Relaxed structures: F-43m CdS(110) on R-3m SmSI(0001)

4 cells of CdS(110) on 5 of SmSI(0001), with [1-10] along [10-10]; the film is strained by −2.8% and −4.8% in the plane and +4.0% along its normal. The learned potential PET-MAD placed the film on the substrate, for up to three pairs of terminations. DFT then relaxed up to 6 Å on each side of the interface, with the rest of the substrate held and the rest of the film rigid, and the same atoms of each slab alone.

The interface (44 Cd, 20 I, 64 S and 20 Sm atoms), relaxed in r2SCAN+rVV10:
148
Lattice="0 7.8925 0 -11.3918 -3.9462 0 0 0 57.6" pbc="T T F"
I -9.114 0.001 7.28
I -4.557 0.001 7.28
I 0 0.001 7.28
I -6.835 3.947 7.28
I -2.279 3.947 7.28
Sm -6.836 -1.315 9.224
Sm -9.114 2.631 9.224
Sm -4.558 2.631 9.224
Sm -0.001 2.631 9.224
Sm -2.28 6.577 9.224
S -9.113 -2.63 9.942
S -6.834 1.316 9.942
S -2.277 1.316 9.942
S -4.556 5.262 9.942
S 0.001 5.262 9.942
S -6.835 -1.315 11.951
S -9.113 2.631 11.951
S -4.557 2.631 11.951
S 0 2.631 11.951
S -2.278 6.577 11.951
Sm -9.113 -2.631 12.713
Sm -6.835 1.315 12.713
Sm -2.278 1.315 12.713
Sm -4.557 5.262 12.713
Sm 0 5.262 12.713
I -9.113 0 14.715
I -4.557 0 14.715
I 0 0 14.715
I -6.835 3.946 14.715
I -2.278 3.946 14.715
I -6.835 -1.315 18.031
I -9.113 2.631 18.031
I -4.557 2.631 18.031
I 0 2.631 18.031
I -2.278 6.577 18.031
Sm -9.113 -2.631 20.033
Sm -6.835 1.315 20.033
Sm -2.278 1.315 20.033
Sm -4.557 5.262 20.033
Sm 0 5.262 20.033
S -9.113 0 20.795
S -4.557 0 20.795
S 0 0 20.795
S -6.835 3.946 20.795
S -2.278 3.946 20.795
S -9.106 -2.646 22.846
S -2.278 1.29 22.847
S -6.84 1.317 22.852
S -4.552 5.272 22.861
S -0.009 5.282 22.862
Sm -11.381 -3.938 23.617
Sm -9.125 -0.001 23.594
Sm -4.567 0.011 23.613
Sm -6.824 3.94 23.613
Sm -2.28 3.927 23.597
I 0.001 2.627 25.499
I -6.903 -1.32 25.553
I -4.503 2.621 25.57
I -9.065 2.623 25.667
I -2.316 6.571 25.671
S -11.387 -3.298 28.518
S -11.388 0.676 28.512
S -5.711 0.654 28.511
S -5.709 4.617 28.509
Cd -7.037 2.636 29.038
Cd -1.382 6.581 28.995
Cd -7.034 -1.312 29.119
Cd -1.278 2.636 29.125
Cd -10.27 -3.312 30.744
Cd -10.271 0.686 30.739
Cd -4.57 0.667 30.727
Cd -4.57 4.599 30.728
S -3.02 6.58 30.842
S -8.74 -1.313 30.884
S -8.689 2.633 30.868
S -3.007 2.633 30.874
S -0.134 0.648 32.949
S -5.819 0.652 32.941
S -5.819 4.606 32.941
S -0.133 4.61 32.947
Cd -7.376 -1.317 32.998
Cd -7.362 2.628 33.006
Cd -1.671 2.63 33.007
Cd -1.696 6.575 32.984
Cd -10.251 -3.293 35.12
S -8.703 -1.319 35.12
Cd -10.251 0.653 35.12
Cd -4.556 0.653 35.12
S -8.703 2.627 35.12
S -3.008 2.627 35.12
Cd -4.556 4.599 35.12
S -3.008 6.573 35.12
Cd -7.404 -1.32 37.277
S -5.856 0.654 37.276
S -0.16 0.654 37.276
Cd -7.404 2.626 37.277
Cd -1.708 2.626 37.277
S -5.856 4.6 37.276
S -0.16 4.6 37.276
Cd -1.708 6.572 37.277
Cd -10.251 -3.293 39.433
S -8.703 -1.319 39.432
Cd -10.251 0.653 39.433
Cd -4.556 0.653 39.433
S -8.703 2.627 39.432
S -3.008 2.627 39.432
Cd -4.556 4.599 39.433
S -3.008 6.573 39.432
Cd -7.404 -1.32 41.589
S -5.856 0.654 41.588
S -0.16 0.654 41.588
Cd -7.404 2.626 41.589
Cd -1.708 2.626 41.589
S -5.856 4.6 41.588
S -0.16 4.6 41.588
Cd -1.708 6.572 41.589
Cd -10.251 -3.293 43.745
S -8.703 -1.319 43.744
Cd -10.251 0.653 43.745
Cd -4.556 0.653 43.745
S -8.703 2.627 43.744
S -3.008 2.627 43.744
Cd -4.556 4.599 43.745
S -3.008 6.573 43.744
Cd -7.352 -1.312 45.842
Cd -7.352 2.635 45.842
Cd -1.656 2.634 45.842
Cd -1.656 6.581 45.842
S -5.804 0.663 45.937
S -0.108 0.663 45.937
S -5.804 4.609 45.937
S -0.108 4.609 45.937
S -8.706 -1.299 47.962
S -8.706 2.647 47.962
S -3.01 2.647 47.962
S -3.01 6.593 47.962
Cd -10.25 -3.273 48.176
Cd -10.25 0.673 48.176
Cd -4.554 0.673 48.176
Cd -4.554 4.62 48.176
Cd -6.965 -1.297 49.691
Cd -6.965 2.649 49.691
Cd -1.269 2.649 49.691
Cd -1.269 6.596 49.691
S -5.709 0.676 50.39
S -0.013 0.676 50.39
S -5.709 4.622 50.39
S -0.013 4.622 50.39

The strained slab of F-43m CdS(110) alone (44 Cd and 44 S atoms), relaxed in r2SCAN+rVV10:
88
Lattice="0 7.8925 0 -11.3918 -3.9462 0 0 0 35.84" pbc="T T F"
S -5.708 0.661 6.964
S -0.013 0.661 6.962
S -5.709 4.608 6.964
S -0.014 4.608 6.963
Cd -6.966 -1.311 7.662
Cd -6.965 2.635 7.663
Cd -1.27 2.635 7.663
Cd -1.271 6.581 7.662
Cd -10.251 -3.288 9.176
Cd -10.251 0.658 9.176
Cd -4.555 0.659 9.177
Cd -4.555 4.605 9.177
S -8.706 -1.314 9.39
S -8.707 2.632 9.39
S -3.01 2.633 9.391
S -3.01 6.578 9.391
S -5.804 0.648 11.418
S -0.107 0.648 11.418
S -5.803 4.594 11.418
S -0.107 4.594 11.417
Cd -7.351 -1.327 11.51
Cd -7.351 2.62 11.51
Cd -1.655 2.62 11.51
Cd -1.655 6.566 11.51
Cd -10.251 -3.308 13.609
S -8.703 -1.334 13.608
Cd -10.251 0.638 13.609
Cd -4.555 0.638 13.609
S -8.703 2.612 13.608
S -3.007 2.612 13.608
Cd -4.555 4.584 13.609
S -3.007 6.558 13.608
Cd -7.403 -1.335 15.765
S -5.855 0.639 15.764
S -0.159 0.639 15.764
Cd -7.403 2.611 15.765
Cd -1.707 2.611 15.765
S -5.855 4.585 15.764
S -0.159 4.585 15.764
Cd -1.707 6.557 15.765
Cd -10.251 -3.308 17.921
S -8.703 -1.334 17.92
Cd -10.251 0.638 17.921
Cd -4.555 0.638 17.921
S -8.703 2.612 17.92
S -3.007 2.612 17.92
Cd -4.555 4.584 17.921
S -3.007 6.558 17.92
Cd -7.403 -1.335 20.077
S -5.855 0.639 20.076
S -0.159 0.639 20.076
Cd -7.403 2.611 20.077
Cd -1.707 2.611 20.077
S -5.855 4.585 20.076
S -0.159 4.585 20.076
Cd -1.707 6.557 20.077
Cd -10.251 -3.308 22.234
S -8.703 -1.334 22.233
Cd -10.251 0.638 22.234
Cd -4.555 0.638 22.234
S -8.703 2.612 22.233
S -3.007 2.612 22.233
Cd -4.555 4.584 22.234
S -3.007 6.558 22.233
Cd -7.351 -1.327 24.331
Cd -7.351 2.62 24.331
Cd -1.655 2.62 24.331
Cd -1.655 6.566 24.331
S -5.803 0.648 24.426
S -0.108 0.648 24.426
S -5.803 4.594 24.426
S -0.108 4.594 24.426
S -8.705 -1.314 26.451
S -8.705 2.632 26.451
S -3.009 2.632 26.451
S -3.009 6.578 26.451
Cd -10.249 -3.288 26.665
Cd -10.249 0.658 26.665
Cd -4.553 0.658 26.665
Cd -4.553 4.605 26.665
Cd -6.964 -1.312 28.179
Cd -6.964 2.634 28.179
Cd -1.268 2.635 28.179
Cd -1.268 6.581 28.179
S -5.708 0.661 28.878
S -0.012 0.661 28.878
S -5.708 4.607 28.878
S -0.012 4.607 28.878
